Relaxed crystal structures

Mo2ZnB2 (P4/mbm), relaxed in r2SCAN:
{"group": "P4/mbm", "cell": {"a": 5.848, "c": 3.175}, "sites": [["Mo", "4g", 0.1728, 0.6728, 0], ["Zn", "2b", 0, 0, 0.5], ["B", "4h", 0.3904, 0.8904, 0.5]]}

Nb2MoGe2 (P4/mbm), relaxed in r2SCAN:
{"group": "P4/mbm", "cell": {"a": 6.717, "c": 3.598}, "sites": [["Nb", "4g", 0.1658, 0.6658, 0], ["Mo", "2b", 0, 0, 0.5], ["Ge", "4h", 0.3642, 0.8642, 0.5]]}

Mo2Ga3 (P4/mbm), relaxed in r2SCAN:
{"group": "P4/mbm", "cell": {"a": 6.585, "c": 3.485}, "sites": [["Mo", "4g", 0.171, 0.671, 0], ["Ga", "2b", 0, 0, 0.5], ["Ga", "4h", 0.3696, 0.8696, 0.5]]}

Mo2MnSi2 (P4/mbm), relaxed in r2SCAN:
{"group": "P4/mbm", "cell": {"a": 6.476, "c": 3.348}, "sites": [["Mo", "4g", 0.1668, 0.6668, 0], ["Mn", "2b", 0, 0, 0.5], ["Si", "4h", 0.369, 0.869, 0.5]]}

MgMo2Si2 (P4/mbm), relaxed in r2SCAN:
{"group": "P4/mbm", "cell": {"a": 6.602, "c": 3.326}, "sites": [["Mo", "4g", 0.1669, 0.6669, 0], ["Mg", "2b", 0, 0, 0.5], ["Si", "4h", 0.3716, 0.8716, 0.5]]}

Mo2ZnSi2 (P4/mbm), relaxed in r2SCAN:
{"group": "P4/mbm", "cell": {"a": 6.458, "c": 3.343}, "sites": [["Mo", "4g", 0.1674, 0.6674, 0], ["Zn", "2b", 0, 0, 0.5], ["Si", "4h", 0.3694, 0.8694, 0.5]]}

Mo2GeB2 (P4/mbm), relaxed in r2SCAN:
{"group": "P4/mbm", "cell": {"a": 5.858, "c": 3.196}, "sites": [["Mo", "4g", 0.1803, 0.6803, 0], ["Ge", "2b", 0, 0, 0.5], ["B", "4h", 0.3928, 0.8928, 0.5]]}
